Relaxed structures: AgHf on amorphous Al2O3

The learned potential PET-MAD made the oxide and the electrode by melting and quenching. DFT then relaxed the atoms toward forces of 0.1 eV/Å.

A periodic stack of oxide and electrode (Ag31Al58Hf30O87), relaxed in r2SCAN:
206
Lattice="10.5 0 0 0 10.5 0 0 0 27.4343" pbc="T T T"
Al 8.963 3.799 0.109
O 0.617 6.245 0.088
O 8.757 7.566 0.073
O 8.716 2.029 0.211
Al 1.407 2.7 0.338
O 6.318 6.28 0.388
Al 8.193 9.456 0.361
Al 4.486 0.863 0.677
O 3.105 2.069 0.652
O 0.119 3.662 1.098
Al 4.964 5.447 1.135
O 0.807 1.006 1.164
O 1.979 8.52 1.225
O 8.714 5.235 1.339
Al 7.639 6.95 1.347
O 3.293 5.994 1.388
Al 10.493 5.346 1.525
O 6.99 8.598 1.513
O 8.365 10.491 1.866
Al 8.783 1.675 1.953
O 5.562 0.659 2.077
O 7.521 2.865 2.459
O 5.64 4.763 2.542
Al 6.781 9.885 2.723
Al 1.921 9.006 2.827
O 0.832 5.91 2.932
Al 0.849 0.851 2.995
Al 2.599 6.149 2.999
Al 7.685 4.613 3.123
O 7.562 6.499 3.124
Al 6.178 1.932 3.156
O 9.975 1.953 3.177
O 2.559 0.096 3.26
O 0.283 9.592 3.379
O 2.631 7.714 3.818
O 9.32 4.506 4.029
O 3.197 4.844 3.971
O 7.087 0.689 4.066
O 4.915 2.645 4.078
O 5.995 8.828 4.074
Al 5.021 4.49 4.222
Al 6.593 7.165 4.429
Al 0.012 5.698 4.554
O 1.263 1.687 4.728
Al 10.308 2.877 4.703
O 6.832 4.266 4.688
Al 2.462 0.451 5.035
O 5.213 6.198 4.961
Al 10.474 9.087 5.047
O 0.303 7.322 5.248
O 0.856 4.326 5.386
O 4.149 0.557 5.591
Al 2.322 7.848 5.619
Al 5.217 9.592 5.555
Al 7.783 0.804 5.706
O 8.922 2.3 5.705
Al 2.588 4.572 5.655
O 1.614 9.504 5.709
Al 4.842 2.203 5.825
O 9.062 9.809 5.801
Al 7.62 3.5 6.035
O 7.488 7.285 5.955
O 4.069 3.761 6.138
O 4.066 8.379 6.131
O 6.533 2.1 6.336
O 2.761 6.237 6.305
Al 4.487 6.688 6.502
O 6.666 9.969 6.502
Al 7.961 8.804 6.796
O 7.788 4.665 7.306
Al 7.303 6.358 7.59
O 5.527 6.513 7.867
O 8.164 7.855 8.247
Ag 0.78 4.289 8.277
Ag 1.295 0.11 8.462
Ag 4.376 3.548 8.558
Ag 6.768 1.496 8.926
Ag 4.043 0.525 9.142
Ag 9.876 2.122 9.19
Hf 7.726 4.181 9.437
Ag 3.215 8.325 9.353
Ag 0.78 6.731 9.51
Ag 8.969 10.189 9.694
Hf 2.144 2.438 9.952
Hf 5.522 6.21 10.073
Hf 8.466 7.146 10.198
Ag 2.893 5.232 10.377
Hf 0.89 9.121 10.826
Hf 6.297 9.926 10.765
Hf 10.242 4.398 10.983
Hf 5.262 2.962 11.06
Hf 8.124 1.899 11.678
Ag 3.298 0.82 11.975
Ag 0.406 1.356 12.095
Hf 3.723 8.508 12.132
Hf 7.352 4.915 12.198
Ag 2.158 3.546 12.526
Hf 8.858 9.309 12.534
Hf 1.51 6.581 12.634
Hf 6.476 7.682 12.614
Hf 4.39 5.366 13.156
Ag 9.316 6.701 13.197
Ag 9.97 3.804 13.735
Hf 6.207 10.469 13.669
Hf 1.121 9.439 13.753
Hf 4.423 2.584 14.051
Ag 7.123 3.017 14.146
Ag 9.079 0.868 14.413
Ag 3.498 10.454 14.633
Ag 1.27 1.75 14.947
Hf 3.251 7.409 14.903
Ag 5.953 7 15.265
Hf 2.247 4.531 15.35
Ag 0.471 7.164 15.479
Hf 8.465 5.613 15.681
Hf 8.093 8.839 15.66
Hf 5.164 4.483 16.229
Ag 9.296 2.856 16.29
Hf 6.703 1.457 16.372
Hf 5.112 9.408 16.662
Hf 3.648 1.794 16.805
Ag 2.04 9.41 16.844
Ag 9.971 10.494 17.07
Ag 0.231 4.91 17.4
Hf 2.761 6.672 17.789
Ag 1.015 2.206 17.866
Hf 6.747 7.094 18.007
Hf 9.954 7.672 17.983
Ag 7.772 4.478 18.134
Ag 3.065 4.047 18.329
Ag 7.385 9.905 18.409
Ag 8.482 1.87 18.777
Hf 5.638 2.776 18.893
O 1.2 6.921 19.119
Ag 4.173 8.891 19.107
O 9.568 7.668 20.057
Al 6.763 5.075 20.347
O 6.771 6.947 20.301
O 5.333 1.646 20.502
Al 3.681 5.353 20.477
Al 0.456 6.722 20.706
O 5.143 4.293 20.878
Al 6.401 0.303 21.088
Al 8.197 7.799 21.093
O 4.144 7.051 21.294
O 7.286 9.256 21.304
Al 5.638 8.085 21.462
O 10.461 5.088 21.55
O 4.947 9.764 21.825
Al 5.412 2.785 21.916
O 2.634 5.168 21.966
O 7.256 4.958 22.062
O 1.253 7.494 22.109
O 6.941 1.627 22.326
Al 8.925 5.076 22.485
O 9.002 6.95 22.461
Al 2.941 6.895 22.629
O 4.083 1.854 22.789
Al 1.19 4.768 22.837
O 6.34 7.28 22.926
Al 4.019 10.485 23.104
Al 5.864 5.47 23.364
O 5.563 3.685 23.497
O 2.31 0.447 23.608
Al 8.031 2.167 23.614
O 9.062 3.653 23.572
Al 10.385 7.366 23.558
O 1.212 3.215 23.713
Al 2.611 2.176 23.838
O 4.158 6.145 23.872
O 3.135 8.522 23.879
O 0.083 9.112 24.049
O 0.846 5.963 24.092
O 9.409 1.284 24.351
Al 1.739 9.54 24.43
O 5.047 0.291 24.525
Al 5.237 2.149 24.479
Al 7.282 7.556 24.47
O 7.658 9.367 24.53
Al 9.235 10.061 24.846
Al 10.291 3.02 24.911
O 6.763 5.802 24.901
O 9.091 7.136 24.921
O 6.947 2.04 25
Al 4.16 7.471 24.993
O 3.646 2.612 25.172
O 5.707 8.139 25.431
Al 6.148 9.843 25.518
O 9.723 4.478 26.068
O 0.697 2.016 26.206
O 1.718 9.816 26.172
Al 9.702 6.383 26.382
O 3.079 7.286 26.392
Al 6.38 5.149 26.451
O 9.555 9.996 26.608
Al 7.087 1.944 26.791
Al 3.836 3.168 26.835
O 7.013 0.043 26.869
O 7.293 3.798 26.938
O 4.727 4.699 26.942
Al 0.501 0.387 26.985
O 2.279 4.141 27
O 5.328 2.055 27.078
Al 2.345 5.877 27.247
Al 2.831 8.894 27.251
O 4.235 9.864 27.304

A periodic stack of oxide and electrode (Ag31Al58Hf30O87), relaxed in r2SCAN:
206
Lattice="10.5 0 0 0 10.5 0 0 0 27.2795" pbc="T T T"
O 2.1 1.433 0.037
O 6.88 2.131 0.14
O 6.569 7.197 0.336
O 1.933 9.468 0.422
Al 8.005 0.837 0.648
Al 1.88 7.627 0.576
O 3.819 7.643 0.796
Al 0.038 9.622 0.755
O 4.88 3.349 0.949
O 0.056 2.817 1.047
Al 6.713 3.825 1.006
Al 1.157 4.314 1.158
Al 2.188 0.467 1.468
O 1.907 6.077 1.48
O 0.238 7.957 1.501
O 10.128 5.002 1.916
Al 6.957 6.898 2.097
O 0.623 0.173 2.185
O 8.453 0.286 2.203
O 6.404 5.247 2.17
O 7.745 3.285 2.329
Al 9.482 3.382 2.324
Al 3.904 3.076 2.394
O 3.433 1.308 2.525
Al 4.206 7.859 2.49
O 2.364 3.924 2.577
Al 10.223 6.638 2.561
O 5.912 8.136 2.849
O 8.508 7.018 2.953
Al 2.336 5.622 3.107
Al 9.785 0.54 3.326
O 3.393 9.188 3.336
O 3.815 6.453 3.531
O 9.816 2.332 3.72
Al 4 0.316 3.842
O 4.854 3.494 3.829
Al 6.893 4.271 3.759
O 0.893 6.2 3.948
O 5.72 0.16 4.272
O 8.702 4.814 4.444
Al 6.148 8.934 4.474
O 6.495 5.878 4.693
O 9.878 10.014 4.677
Al 8.202 6.584 4.772
O 7.25 2.862 4.941
Al 9.024 3.175 5.099
Al 4.848 6.351 5.066
O 7.556 8.326 5.203
Al 3.108 8.833 5.202
O 3.169 0.096 5.393
O 4.772 8.133 5.362
Al 6.446 1.397 5.454
Al 4.159 3.512 5.506
Al 0.726 6.612 5.708
O 9.601 7.248 5.725
O 1.937 7.83 5.842
Al 9.085 9.061 5.846
O 2.541 2.836 5.954
O 4.138 5.143 6.037
O 4.908 2.002 6.13
O 7.623 0.491 6.306
O 10.037 2.915 6.455
Al 3.285 1.29 6.766
Al 1.113 3.545 6.766
O 0.967 5.313 6.888
O 9.373 9.526 7.563
Al 8.393 0.62 7.88
Ag 1.794 8.001 8.218
O 1.455 3.409 8.533
Ag 8.265 3.726 8.52
Ag 4.731 5.802 8.475
Ag 4.446 8.743 8.562
Ag 5.858 1.96 8.689
Ag 2.443 0.178 8.931
Hf 0.904 5.36 9.15
Ag 6.992 9.352 9.251
Hf 10.042 9.477 9.545
Hf 0.227 2.031 9.704
Hf 3.252 2.768 9.672
Hf 7.926 6.671 9.664
Hf 6.176 4.293 10.505
Hf 7.831 1.369 10.641
Hf 4.981 0.159 10.856
Ag 3.263 5.346 10.883
Hf 5.247 7.284 10.935
Hf 2.453 8.415 10.851
Hf 9.209 4.16 11.094
Ag 10.21 6.919 11.349
Ag 1.384 3.633 11.949
Hf 2.226 0.827 11.971
Hf 7.599 9.025 12.013
Hf 4.379 2.794 12.477
Hf 7.6 6.191 12.626
Hf 0.193 9.337 12.623
Hf 9.712 1.643 12.815
Hf 7.302 3.342 13.137
Hf 4.316 9.008 13.188
Ag 4.998 5.464 13.324
Hf 2.092 6.415 13.289
Hf 6.553 0.632 13.653
Hf 9.949 4.534 14.127
Ag 9.734 7.346 14.283
Hf 2.379 3.791 14.694
Hf 3.612 1.049 14.879
Hf 6.871 8.053 14.906
Ag 9.169 9.987 14.971
Ag 0.837 1.283 15.077
Hf 2.063 8.879 15.052
Ag 8.477 2.228 15.433
Ag 5.288 3.328 15.362
Hf 4.184 6.396 15.819
Hf 7.26 5.258 15.95
Hf 1.18 6.204 16.185
Ag 4.773 9.362 16.282
Ag 7.225 0.02 16.908
Ag 8.865 7.292 16.902
Ag 9.952 4.123 17.105
Ag 2.039 2.982 17.328
Ag 0.239 9.1 17.285
Ag 2.374 0.271 17.369
Ag 4.76 1.652 17.52
Ag 9.952 1.272 17.591
Ag 7.372 2.779 17.832
Ag 2.845 8.028 17.949
Ag 5.404 4.775 18.051
Hf 6.311 7.636 18.056
Ag 2.715 5.356 18.524
Ag 8.161 5.307 18.87
Ag 0.225 6.62 18.886
O 7.245 8.338 19.875
Al 3.084 0.291 19.951
O 4.422 1.585 20.029
O 7.28 0.679 20.128
O 1.924 9.508 20.143
O 9.697 0.364 20.385
O 9.796 3.148 20.416
O 4.381 4.245 20.402
O 2.037 1.741 20.566
Al 8.67 1.831 20.567
Al 8.288 9.642 20.566
O 4.533 9.738 20.702
Al 5.662 0.639 20.804
Al 3.471 2.842 20.89
Al 7.221 6.752 20.87
Al 0.449 9.764 20.943
O 5.33 6.889 21.102
Al 0.815 2.893 21.18
O 9.74 8.481 21.199
O 2.033 4.126 21.545
Al 5.234 5.171 21.53
O 6.98 4.923 21.592
Al 4.468 8.31 21.706
O 8.156 2.239 22.296
O 7.976 9.836 22.339
O 5.854 1.141 22.446
O 7.754 7.192 22.536
O 3.76 2.655 22.733
Al 7.955 3.967 22.702
O 0.775 10.131 22.718
O 3.019 8.284 22.779
O 0.48 2.444 22.924
Al 9.036 8.406 22.882
Al 2.987 4.213 23.01
O 4.525 5.129 23.208
O 5.388 8.629 23.218
Al 7.489 0.794 23.271
Al 1.509 8.745 23.545
O 9.377 4.604 23.566
Al 0.18 0.935 23.762
Al 4.861 1.695 23.831
O 0.038 7.815 23.853
Al 6.739 7.752 23.88
Al 0.307 3.76 24.079
Al 3.961 9.113 24.234
O 9.058 0.549 24.347
O 7.075 4.059 24.282
O 1.86 4.648 24.301
O 3.79 0.401 24.4
O 8.088 8.585 24.645
O 6.374 0.816 24.742
Al 5.43 4.778 24.773
O 6.338 6.466 25.073
O 2.319 9.141 25.062
O 1.122 1.151 25.201
O 4.839 3.064 25.243
Al 8.572 4.327 25.321
O 9.981 3.238 25.598
Al 10.371 7.335 25.57
O 4.993 8.707 25.721
Al 8.779 9.917 25.727
O 9.129 6.099 25.812
Al 2.608 0.335 25.883
Al 2.4 5.304 25.912
O 4.142 5.747 25.951
Al 5.828 10.26 26.048
O 1.445 6.803 26.254
Al 7.515 6.365 26.413
O 9.969 8.792 26.464
Al 0.45 2.069 26.725
Al 4.913 7.225 26.705
Al 5.153 2.273 26.825
O 7.405 4.639 26.822
O 4.518 0.636 26.857
O 1.813 4.038 26.879
O 7.364 10.028 26.871
O 9.656 0.639 27.086

A periodic stack of oxide and electrode (Ag31Al58Hf30O87), relaxed in r2SCAN:
206
Lattice="10.5 0 0 0 10.5 0 0 0 28.0395" pbc="T T T"
O 8.537 8.29 0.15
O 6.397 0.042 0.322
O 0.876 0.988 0.488
O 8.541 2.042 0.604
O 5.927 7.409 0.556
Al 6.679 5.846 0.655
Al 6.886 8.853 0.726
Al 9.609 7.053 0.842
Al 2.554 1.149 1.154
Al 3.637 6.049 1.224
O 5.148 4.957 1.28
Al 10.076 1.772 1.447
Al 2.083 8.631 1.495
Al 7.364 0.942 1.692
O 8.189 6.213 1.705
O 0.62 7.588 1.769
O 3.235 2.615 1.854
O 6.168 2.153 2.109
Al 4.919 3.312 2.175
O 2.382 5.174 2.223
O 3.381 7.613 2.253
O 2.335 10.243 2.286
O 7.218 9.552 2.359
O 0.474 2.884 2.506
O 9.082 0.864 2.628
Al 1.24 6.304 2.976
Al 2.357 3.451 3.165
O 10.241 5.503 3.28
Al 8.543 5.862 3.38
O 4.255 3.946 3.698
Al 10.17 3.708 3.925
Al 2.16 0.104 4.021
O 8.293 4.197 3.995
Al 7.182 8.907 3.973
Al 3.705 7.818 4.074
Al 9.443 0.697 4.32
O 2.651 1.759 4.279
O 8.195 7.374 4.277
O 5.607 8.135 4.303
O 1.834 7.199 4.372
O 1.382 4.119 4.543
O 0.489 10.246 4.625
O 3.309 9.464 4.742
O 7.903 10.384 4.94
O 9.922 2.248 5.047
Al 4.565 4.76 5.198
O 4.061 6.47 5.292
O 5.419 1.431 5.44
Al 3.805 1.902 5.64
Al 7.706 4.227 5.717
O 6.195 5.216 5.676
Al 5.623 7.227 5.882
Al 8.639 7.074 6.043
Al 6.928 1.016 6.098
Al 1.316 7.117 6.08
O 10.169 7.917 6.14
O 3.579 3.627 6.195
Al 1.864 4.074 6.201
O 8.913 5.384 6.246
Al 0.358 9.551 6.284
O 7.857 2.542 6.386
Al 3.451 9.57 6.58
O 7.155 7.789 6.689
O 1.895 8.704 6.748
O 3.04 0.787 6.835
O 1.437 5.603 6.936
Al 9.709 2.191 6.962
O 4.854 8.581 6.952
O 9.997 0.344 7.096
O 0.908 2.986 7.211
O 6.831 0.166 7.66
Al 6.342 8.914 8.009
Hf 2.091 1.585 8.682
Hf 0.439 4.625 8.724
Ag 6.717 6.12 8.816
Ag 7.999 3.634 8.917
Ag 9.639 7.13 9.147
Hf 9.643 10.281 9.172
Ag 1.607 8.706 9.325
Hf 6.765 0.932 9.685
Ag 4.19 9.828 9.843
Ag 2.595 6.185 10.096
Ag 7.554 8.566 10.276
Hf 9.888 2.33 10.534
Hf 5.193 4.162 10.457
Hf 2.053 3.403 10.87
Hf 8.209 5.467 11.1
Hf 1.34 0.21 11.236
Hf 5.374 7.011 11.207
Hf 4.173 1.566 11.52
Hf 0.029 7.874 11.723
Ag 7.448 2.752 11.86
Ag 2.988 8.445 12.039
Hf 8.709 10.457 12.074
Ag 0.264 5.014 12.204
Ag 5.773 9.723 12.246
Hf 3.231 5.443 12.693
Ag 7.738 7.623 13
Hf 1.018 2.168 13.359
Hf 6.017 4.833 13.37
Ag 6.044 1.547 13.772
Ag 8.76 4.485 13.966
Ag 5.007 7.632 14.029
Hf 0.262 9.826 14.053
Hf 3.404 10.391 14.188
Hf 3.73 2.955 14.363
Ag 2.219 7.386 14.509
Hf 8.866 1.729 14.761
Hf 9.909 6.976 14.776
Ag 1.353 4.61 14.873
Hf 7.003 9.742 15.023
Hf 4.275 5.53 15.939
Hf 7.046 6.747 15.898
Hf 6.811 3.552 16.083
Hf 1.245 1.345 16.159
Hf 4.896 1.221 16.445
Ag 9.497 9.405 16.524
Ag 1.828 9.13 16.559
Hf 9.823 3.977 16.686
Hf 4.717 8.714 16.776
Ag 1.351 6.407 17.032
Ag 2.576 3.612 17.328
Hf 8.518 1.3 17.81
Ag 9.158 6.869 17.874
Ag 7.285 9.02 18.124
Ag 2.95 0.412 18.399
Ag 5.146 3.547 18.357
Ag 6.027 6.449 18.485
Ag 7.942 4.365 18.673
Ag 0.73 2.206 18.829
Ag 3.328 5.899 18.85
Ag 5.766 0.677 18.918
Ag 0.258 4.96 19.214
O 8.974 1.134 19.816
Al 8.407 9.835 20.378
O 10.143 9.261 20.943
Al 8.135 2.044 21.088
O 3.091 6.551 21.187
O 6.898 3.304 21.25
O 2.638 9.851 21.261
O 4.808 1.23 21.398
O 6.613 5.846 21.448
O 5.189 8.702 21.448
O 1.246 1.553 21.508
O 7.436 0.45 21.573
O 3.548 3.438 21.615
O 9.48 5.976 21.612
Al 3.431 8.247 21.647
O 7.964 8.378 21.638
Al 0.942 10.232 21.596
Al 3.058 1.363 21.721
Al 5.266 2.945 21.779
Al 8.011 4.819 21.823
Al 9.608 7.738 21.794
O 9.261 3.175 21.881
Al 6.464 7.492 21.855
Al 5.812 10.348 21.936
Al 2.838 5.051 22.121
Al 0.432 2.945 22.355
O 1.117 4.599 22.547
Al 10.221 5.654 23.347
O 0.144 7.435 23.282
O 0.844 9.98 23.34
O 3.117 7.997 23.39
O 3.082 1.183 23.529
O 5.465 2.834 23.551
O 8.295 5.239 23.625
O 5.54 10.387 23.646
O 3.738 5.318 23.683
O 6.092 7.441 23.658
O 0.533 2.334 24.016
Al 1.47 8.387 24.167
Al 4.4 6.926 24.267
Al 1.574 0.737 24.38
Al 4.665 1.377 24.393
Al 4.784 4.131 24.574
Al 7.163 6.258 24.562
O 0.063 5.099 25.097
O 5.722 5.462 25.185
Al 5.647 9.398 25.153
O 2.067 9.653 25.45
O 3.944 2.864 25.455
Al 0.339 3.281 25.526
O 1.769 7.152 25.56
O 8.412 6.825 25.731
O 4.449 8.087 25.671
O 4.899 0.359 25.869
O 7.16 9.191 25.889
O 1.399 1.473 26.075
O 9.28 3.43 26.364
Al 9.149 5.306 26.416
Al 8.652 8.563 26.39
O 10.089 9.524 26.401
Al 2.879 8.185 26.519
Al 2.759 2.522 26.643
O 1.704 3.965 26.651
Al 1.434 5.79 26.672
Al 1.029 10.316 26.924
O 6.319 2.505 26.985
Al 5.404 1.112 27.35
Al 7.858 3.09 27.39
O 7.676 4.895 27.559
O 10.342 6.045 27.589
O 2.839 6.509 27.723
O 3.604 1.423 27.787
O 2.201 9.18 27.881

A periodic stack of oxide and electrode (Ag31Al58Hf30O87), relaxed in r2SCAN:
206
Lattice="10.5 0 0 0 10.5 0 0 0 27.2593" pbc="T T T"
O 7.627 3.135 0.143
O 8.558 5.72 0.212
O 7.979 0.412 0.344
Al 4.525 5.278 0.436
O 4.972 3.497 0.617
Al 7.326 7.011 0.712
O 5.562 6.606 0.764
O 2.798 5.419 0.875
O 4.16 0.862 1.113
O 3.413 8.616 1.11
Al 1.771 7.647 1.226
O 0.304 6.403 1.348
Al 2.537 10.258 1.33
Al 0.423 2.178 1.406
Al 6.542 3.302 1.566
O 6.785 8.619 1.563
O 1.263 3.601 1.84
Al 5.029 8.157 1.885
Al 8.195 0.775 2.03
O 1.112 9.191 1.959
O 1.777 1.204 2.071
O 6.641 1.645 2.343
O 9.505 1.936 2.447
O 8.026 6.725 2.412
Al 1.788 5.198 2.467
Al 5.052 0.895 2.626
O 6.449 4.559 2.697
O 8.924 9.859 2.719
Al 9.724 6.319 2.787
O 2.283 6.916 2.821
Al 7.912 8.456 2.983
Al 2.424 2.608 3.11
O 5.047 9.712 3.072
O 3.029 4.283 3.446
O 4.958 7.12 3.424
Al 0.155 9.262 3.484
O 4.038 1.849 3.69
O 0.28 5.273 3.719
O 9.608 7.793 3.843
Al 6.217 5.818 3.888
Al 10.055 1.684 4.126
O 1.128 2.455 4.338
Al 3.043 7.416 4.332
O 0.091 0.086 4.631
O 7.162 8.505 4.617
Al 5.531 9.252 4.734
O 1.54 8.553 4.814
O 8.546 1.436 5.03
Al 3.618 4.658 5.08
O 7.588 5.933 5.183
O 5.262 5.143 5.253
Al 0.76 5.41 5.429
O 2.493 6.015 5.377
O 3.972 8.649 5.364
O 5.732 0.377 5.497
Al 4.452 1.817 5.502
Al 8.56 7.455 5.486
O 2.905 0.848 5.949
O 6.038 2.782 5.939
Al 2.601 9.65 5.946
Al 1.707 2.329 6.043
O 3.314 3.198 5.971
Al 7.123 1.417 6.096
Al 9.516 0.269 6.207
O 10.226 6.641 6.154
O 9.36 8.966 6.276
O 0.741 3.973 6.414
Al 6.66 4.556 6.373
Al 0.469 8.224 6.369
O 0.169 1.589 6.773
O 8.295 3.755 7.063
O 1.592 9.167 7.287
O 8.16 0.704 7.395
Al 9.989 3.19 7.427
Ag 6.082 8.289 7.968
Ag 4.942 3.244 8.576
Ag 5.106 0.325 8.804
Ag 3.23 7.89 8.763
Ag 2.522 4.932 8.905
Ag 0.416 6.743 9.002
Hf 7.733 3.957 9.112
Ag 1.116 0.184 9.288
Hf 5.282 5.915 9.336
Ag 8.119 6.908 9.362
Hf 8.488 0.752 9.488
Ag 0.148 3.274 9.899
Hf 2.783 2.445 10.344
Hf 6.723 9.053 10.66
Hf 6.014 1.908 10.945
Hf 3.477 9.978 10.865
Hf 9.835 8.771 11.037
Hf 2.377 6.615 11.164
Hf 9.819 5.719 11.511
Hf 7.012 5.208 11.724
Ag 4.236 4.348 11.926
Hf 8.703 2.885 11.958
Hf 0.759 0.976 12.104
Ag 5.043 7.344 12.105
Hf 8.18 0.174 12.64
Hf 1.417 4.064 12.84
Ag 5.476 10.236 13.046
Hf 3.366 1.603 13.117
Ag 2.67 9.118 13.335
Hf 8.037 7.742 13.355
Hf 0.627 7.173 13.607
Hf 6.196 2.875 13.74
Ag 3.286 6.189 13.947
Hf 9.044 4.811 14.306
Ag 5.967 5.565 14.34
Ag 10.413 9.866 14.348
Hf 5.195 8.339 14.941
Ag 8.646 1.803 14.964
Hf 0.88 2.19 15.166
Ag 3.671 3.428 15.275
Ag 5.865 0.94 15.702
Ag 1.358 5.115 15.67
Hf 3.241 0.181 15.939
Ag 2.277 7.999 15.985
Hf 7.901 9.636 16.013
Ag 9.982 7.537 16.201
Hf 7.284 6.713 16.45
Hf 7.125 3.654 16.59
Hf 4.298 5.985 16.754
Ag 0.454 10.135 17.1
Hf 9.771 4.947 17.498
Ag 9.504 2.095 17.627
Hf 5.562 8.787 17.779
Ag 1.8 2.116 17.856
Ag 4.568 2.933 17.857
Ag 2.257 4.836 18.328
Hf 6.892 1.099 18.445
Ag 8.502 8.754 18.552
Ag 3.885 0.254 18.713
Ag 6.095 5.315 18.674
Ag 2.94 7.643 18.668
O 9.585 5.631 19.435
O 10.17 0.352 20.283
Al 10.298 7.119 20.288
O 2.513 0.6 20.512
O 7.496 1.588 20.492
Al 8.838 4.507 20.562
O 1.194 8.281 20.695
O 7.096 4.186 20.816
Al 1.099 10.074 20.767
O 8.943 8.017 20.914
Al 9.234 1.532 21.027
O 9.948 3.229 21.095
O 4.641 2.915 21.276
O 0.802 5.946 21.329
Al 3.188 1.883 21.407
Al 6.37 2.644 21.398
O 6.25 7.251 21.65
O 2.313 3.387 21.855
Al 0.784 4.234 21.852
Al 6.926 5.623 21.898
O 8.688 5.501 22.108
Al 1.93 7.202 22.076
Al 7.685 8.324 22.069
Al 3.905 4.291 22.315
O 3.431 8.412 22.267
O 3.323 5.995 22.392
Al 4.718 7.195 22.631
O 1.264 10.294 22.6
O 7.042 9.792 22.655
O 9.183 1.12 22.824
O 5.583 5.017 22.794
O 3.734 0.975 22.921
Al 2.956 9.898 23.037
O 6.385 1.997 23.13
Al 7.561 0.668 23.497
O 0.254 4.649 23.466
Al 9.729 6.278 23.512
O 0.803 7.472 23.612
O 8.202 7.452 23.573
Al 0.159 0.64 23.672
Al 4.761 1.984 23.971
O 4.144 3.614 24.003
O 5.377 7.035 24.295
O 0.815 2.079 24.547
Al 5.072 5.177 24.622
O 2.901 9.278 24.707
Al 0.036 3.685 24.88
Al 7.144 7.024 24.938
Al 1.212 8.549 25.064
O 0.363 10.154 25.125
O 7.76 0.544 25.248
O 9.289 5.912 25.216
O 8.916 3.183 25.342
O 6.696 5.257 25.417
O 4.504 1.302 25.582
O 3.914 5.138 26.003
Al 3.909 10.053 25.985
Al 1.2 1.165 26.076
Al 8.096 4.531 26.218
O 0.718 4.681 26.235
O 7.599 7.994 26.376
O 5.439 9.488 26.387
Al 8.505 1.761 26.479
Al 7.122 9.754 26.527
O 1.022 7.593 26.57
O 2.454 2.665 26.692
Al 2.365 4.437 26.692
O 2.357 0.037 26.822
Al 10.264 6.193 26.787
O 10.323 1.684 27.088
Al 4.073 2.117 27.131
